Relaxed structures: I4/mmm La2O2Te(101) on P21/c Ba3As14(010)

5 cells of La2O2Te(101) on 2 of Ba3As14(010), with [15-1] along [001]; the film is strained by +0.4% and −2.1% in the plane and +0.6% along its normal. The learned potential PET-MAD placed the film on the substrate, for up to three pairs of terminations. DFT then relaxed up to 6 Å on each side of the interface, with the rest of the substrate held and the rest of the film rigid, and the same atoms of each slab alone.

The interface (112 As, 24 Ba, 50 La, 50 O and 25 Te atoms), relaxed in r2SCAN+rVV10:
261
Lattice="6.8462 10.0673 0 -6.9103 10.0673 0 0 0 61.44" pbc="T T F"
As -5.802 8.619 6.782
As 1.077 8.619 6.782
As -4.132 7.128 7.73
As 2.746 7.128 7.73
As 1.454 5.113 8.161
As 1.422 15.18 8.161
As -0.614 8.39 8.405
As -0.646 18.457 8.405
Ba -5.118 10.941 8.938
Ba 1.761 10.941 8.938
As -0.358 6.113 9.327
As -0.39 16.18 9.327
As -3.974 8.13 9.976
As 2.905 8.13 9.976
As 0.6 8.009 10.629
As 0.568 18.076 10.629
As -0.799 1.896 10.677
As -0.832 11.963 10.677
Ba -3.413 5.042 10.803
Ba -3.445 15.109 10.803
As -3.049 11.845 11.519
As 3.83 11.845 11.519
As 0.4 3.762 11.803
As 0.368 13.83 11.803
As 0.667 1.395 12.656
As 0.635 11.462 12.656
Ba -2.136 8.783 12.837
Ba 4.742 8.783 12.837
As -1.202 4.774 13.255
As -1.234 14.841 13.255
As -4.329 6.353 13.737
As 2.549 6.353 13.737
As -2.632 12.883 13.692
As 4.247 12.883 13.692
As -0.874 1.319 14.506
As -0.906 11.387 14.506
As 0.823 7.849 14.551
As 0.791 17.916 14.551
As -4.657 9.808 14.988
As 2.221 9.808 14.988
Ba 1.319 3.749 15.406
Ba 1.287 13.816 15.406
As -2.786 6.428 15.588
As 4.092 6.428 15.588
As -3.081 8.79 16.464
As 3.797 8.79 16.464
As 0.427 6.801 16.725
As 0.395 16.868 16.725
Ba 0 0 17.542
Ba -0.032 10.067 17.542
As -2.73 13.23 17.492
As 4.148 13.23 17.492
As -4.212 6.904 17.591
As 2.666 6.904 17.591
As -0.459 3.266 18.359
As -0.491 13.333 18.359
As -3.861 11.345 18.62
As 3.017 11.345 18.62
As -4.156 13.707 19.496
As 2.722 13.707 19.496
Ba -1.352 6.318 19.678
Ba -1.384 16.386 19.678
As -2.285 10.327 20.096
As 4.593 10.327 20.096
As -0.856 2.218 20.533
As -0.888 12.286 20.533
As 0.842 8.748 20.577
As 0.81 18.815 20.577
As -2.613 13.781 21.347
As 4.265 13.781 21.347
As -4.311 7.252 21.392
As 2.567 7.252 21.392
As 1.17 5.293 21.829
As 1.138 15.361 21.829
Ba -4.807 11.352 22.247
Ba 2.072 11.352 22.247
As -0.701 8.673 22.428
As -0.733 18.74 22.428
As -0.406 6.311 23.304
As -0.438 16.378 23.304
As -3.914 8.3 23.565
As 2.964 8.3 23.565
As -0.757 1.871 24.333
As -0.789 11.938 24.333
Ba -3.455 5.034 24.383
Ba 3.423 5.034 24.383
As 0.725 8.197 24.432
As 0.693 18.264 24.432
As -3.028 11.835 25.2
As 3.85 11.835 25.2
As 0.374 3.756 25.461
As 0.342 13.823 25.461
As 0.669 1.394 26.337
As 0.637 11.462 26.337
Ba -2.136 8.783 26.518
Ba 4.742 8.783 26.518
As -1.202 4.774 26.936
As -1.234 14.841 26.936
As -4.329 6.353 27.418
As 2.549 6.353 27.418
As -2.632 12.883 27.373
As 4.247 12.883 27.373
As -0.874 1.319 28.188
As 0.823 7.849 28.232
As -0.906 11.387 28.188
As 0.791 17.916 28.232
As -4.657 9.808 28.669
As 2.221 9.808 28.669
Ba 1.323 3.762 29.107
Ba 1.269 13.799 29.079
As 4.112 6.444 29.24
As -2.842 6.409 29.301
As 3.846 8.825 30.094
As -3.157 8.737 30.208
As 0.246 16.781 30.339
As 0.564 6.96 30.47
As -2.473 13.138 30.855
As 3.873 12.711 31.202
Ba 0.016 19.937 31.159
As -4.414 6.878 31.265
As 2.802 6.951 31.293
Ba -0.188 10.269 31.278
As -0.65 2.869 31.712
As -3.734 11.317 32.123
As -0.481 13.504 32.121
As -4.277 13.71 32.449
Ba -1.598 5.846 32.513
As 3.03 11.034 32.823
As 2.911 13.449 33.45
As 4.897 10.152 34.006
As -2.38 10.63 33.963
As -0.549 2.071 34.05
As -1.203 12.759 34.343
As -3.159 14.202 34.471
As -2.045 3.758 34.853
Ba -0.787 16.412 35.171
O 1.244 16.237 36.505
La 2.406 10.145 36.645
La -4.584 12.148 36.571
La 2.203 6.041 36.654
La -4.332 8.185 36.723
La 2.361 14.131 36.731
O 1.328 8.134 36.807
O -5.529 10.059 36.815
O 1.197 4.046 36.911
O 1.351 12.137 36.904
Te 4.806 8.072 37.806
Te -2.066 6.108 37.907
Te -2.06 14.235 37.854
Te -2.069 10.188 37.956
Te 4.767 12.088 38.06
O 1.636 6.09 38.842
O -5.177 8.065 38.813
O 1.687 10.115 38.833
O -5.213 12.111 38.823
O 1.608 14.216 38.877
La 0.46 4.037 39.147
La 0.482 8.129 39.1
La -6.377 10.115 39.086
La 0.479 12.121 39.125
La 0.449 16.186 39.244
La 3.388 6.092 40.483
La -3.433 8.12 40.513
La 3.405 10.128 40.5
La -3.491 12.128 40.479
La 3.399 14.148 40.51
O 2.222 4.074 40.82
O 2.205 8.103 40.816
O -4.682 10.108 40.817
O 2.184 12.139 40.831
O 2.174 16.178 40.843
Te -0.88 2.064 41.814
Te -0.893 6.091 41.814
Te -0.906 10.118 41.814
Te -0.919 14.145 41.814
Te -0.932 18.172 41.814
O 2.866 6.094 42.798
O -4.019 8.107 42.798
O 2.853 10.121 42.798
O -4.032 12.134 42.798
O 2.84 14.148 42.798
La 1.708 4.08 43.166
La 1.695 8.107 43.166
La -5.19 10.121 43.166
La 1.682 12.134 43.166
La 1.669 16.161 43.166
La -2.249 4.075 44.413
La -2.262 8.102 44.413
La 4.61 10.115 44.413
La -2.274 12.129 44.413
La -2.287 16.156 44.413
O -3.416 6.093 44.781
O 3.456 8.107 44.781
O -3.428 10.12 44.781
O 3.443 12.134 44.781
O -3.441 14.147 44.781
Te 0.359 2.064 45.762
Te 0.346 6.091 45.762
Te 0.334 10.118 45.762
Te 0.321 14.145 45.762
Te 0.308 18.172 45.762
O -2.766 4.08 46.746
O 4.105 6.094 46.746
O -2.779 8.107 46.746
O 4.092 10.121 46.746
O -2.792 12.134 46.746
La -3.938 6.094 47.114
La 2.934 8.107 47.114
La -3.95 10.121 47.114
La 2.921 12.134 47.114
La -3.963 14.148 47.114
La -1.009 4.075 48.361
La -1.022 8.102 48.361
La 5.85 10.115 48.361
La -1.035 12.129 48.361
La -1.048 16.156 48.361
O -2.176 6.093 48.729
O 4.696 8.107 48.729
O -2.189 10.12 48.729
O 4.683 12.134 48.729
O -2.202 14.147 48.729
Te 1.586 6.091 49.71
Te -5.299 8.105 49.71
Te 1.573 10.118 49.71
Te -5.312 12.132 49.71
Te 1.56 14.145 49.71
O -1.535 4.078 50.683
O -1.548 8.105 50.683
O 5.324 10.118 50.683
O -1.561 12.132 50.683
O -1.574 16.159 50.683
La -2.756 6.089 50.993
La 4.115 8.102 50.993
La -2.769 10.116 50.993
La 4.103 12.129 50.993
La -2.782 14.142 50.993
La 0.192 4.08 52.373
La 0.179 8.107 52.373
La -6.705 10.121 52.373
La 0.167 12.134 52.373
La 0.154 16.161 52.373
O -0.998 2.066 52.64
O -1.011 6.093 52.64
O -1.023 10.12 52.64
O -1.036 14.147 52.64
O -1.049 18.174 52.64
Te 2.693 6.085 53.653
Te -4.192 8.098 53.653
Te 2.68 10.112 53.653
Te -4.205 12.125 53.653
Te 2.667 14.139 53.653
O -0.702 4.081 54.622
O -0.714 8.108 54.622
O 6.157 10.121 54.622
O -0.727 12.135 54.622
O -0.74 16.162 54.622
La -1.747 6.089 54.751
La 5.125 8.102 54.751
La -1.759 10.116 54.751
La 5.112 12.129 54.751
La -1.772 14.143 54.751

The strained slab of I4/mmm La2O2Te(101) alone (50 La, 50 O and 25 Te atoms), relaxed in r2SCAN+rVV10:
125
Lattice="6.8462 10.0673 0 -6.9103 10.0673 0 0 0 32" pbc="T T F"
La 2.435 6.081 6.995
La -4.45 8.095 6.995
La 2.423 10.108 6.995
La -4.462 12.122 6.995
La 2.41 14.136 6.995
O 1.403 4.064 7.1
O 1.391 8.091 7.099
O -5.494 10.105 7.1
O 1.378 12.118 7.101
O 1.365 16.145 7.1
Te -2.038 6.082 8.124
Te 4.834 8.095 8.124
Te -2.051 10.108 8.124
Te 4.821 12.122 8.124
Te -2.064 14.135 8.124
O 1.685 6.079 9.099
O -5.2 8.092 9.099
O 1.672 10.106 9.098
O -5.213 12.119 9.099
O 1.659 14.133 9.099
La 0.495 4.063 9.357
La 0.483 8.09 9.358
La -6.402 10.103 9.358
La 0.47 12.116 9.356
La 0.457 16.143 9.357
La 3.433 6.083 10.748
La -3.451 8.096 10.747
La 3.42 10.11 10.748
La -3.464 12.123 10.748
La 3.408 14.137 10.748
O 2.222 4.066 11.068
O 2.209 8.093 11.068
O -4.675 10.107 11.068
O 2.197 12.12 11.068
O 2.183 16.147 11.068
Te -0.881 2.051 12.05
Te -0.894 6.078 12.05
Te -0.907 10.105 12.05
Te -0.92 14.132 12.05
Te -0.933 18.159 12.05
O 2.865 6.081 13.035
O -4.02 8.094 13.035
O 2.852 10.108 13.035
O -4.033 12.121 13.035
O 2.839 14.135 13.035
La 1.706 4.067 13.403
La 1.694 8.094 13.403
La -5.191 10.107 13.403
La 1.681 12.121 13.403
La 1.668 16.148 13.403
La -2.25 4.062 14.65
La -2.263 8.089 14.65
La 4.609 10.102 14.65
La -2.276 12.116 14.65
La -2.288 16.142 14.65
O -3.417 6.08 15.017
O 3.455 8.094 15.017
O -3.43 10.107 15.017
O 3.442 12.12 15.017
O -3.442 14.134 15.017
Te 0.358 2.051 15.998
Te 0.345 6.078 15.998
Te 0.333 10.105 15.998
Te 0.32 14.132 15.998
Te 0.307 18.159 15.998
O -2.768 4.067 16.983
O 4.104 6.081 16.983
O -2.781 8.094 16.983
O 4.091 10.108 16.983
O -2.793 12.121 16.983
La -3.939 6.08 17.351
La 2.933 8.094 17.351
La -3.952 10.107 17.351
La 2.92 12.121 17.351
La -3.964 14.134 17.351
La -1.01 4.062 18.598
La -1.023 8.089 18.598
La 5.849 10.102 18.598
La -1.036 12.116 18.598
La -1.049 16.142 18.598
O -2.177 6.08 18.965
O 4.694 8.094 18.965
O -2.19 10.107 18.965
O 4.682 12.12 18.965
O -2.203 14.134 18.965
Te 1.585 6.078 19.946
Te -5.3 8.091 19.946
Te 1.572 10.105 19.946
Te -5.313 12.118 19.946
Te 1.559 14.132 19.946
O -1.536 4.065 20.92
O -1.549 8.092 20.92
O 5.323 10.105 20.92
O -1.562 12.118 20.92
O -1.575 16.145 20.92
La -2.758 6.075 21.23
La 4.114 8.089 21.23
La -2.77 10.102 21.23
La 4.101 12.116 21.23
La -2.783 14.129 21.23
La 0.191 4.067 22.609
La 0.178 8.094 22.609
La -6.706 10.107 22.609
La 0.165 12.121 22.609
La 0.153 16.148 22.609
O -0.999 2.053 22.876
O -1.012 6.08 22.876
O -1.025 10.107 22.876
O -1.037 14.134 22.876
O -1.05 18.16 22.876
Te 2.692 6.072 23.889
Te -4.193 8.085 23.889
Te 2.679 10.098 23.889
Te -4.206 12.112 23.889
Te 2.666 14.125 23.889
O -0.703 4.068 24.858
O -0.716 8.095 24.858
O 6.156 10.108 24.858
O -0.728 12.121 24.858
O -0.741 16.148 24.858
La -1.748 6.076 24.987
La 5.124 8.089 24.987
La -1.761 10.103 24.987
La 5.111 12.116 24.987
La -1.773 14.13 24.987
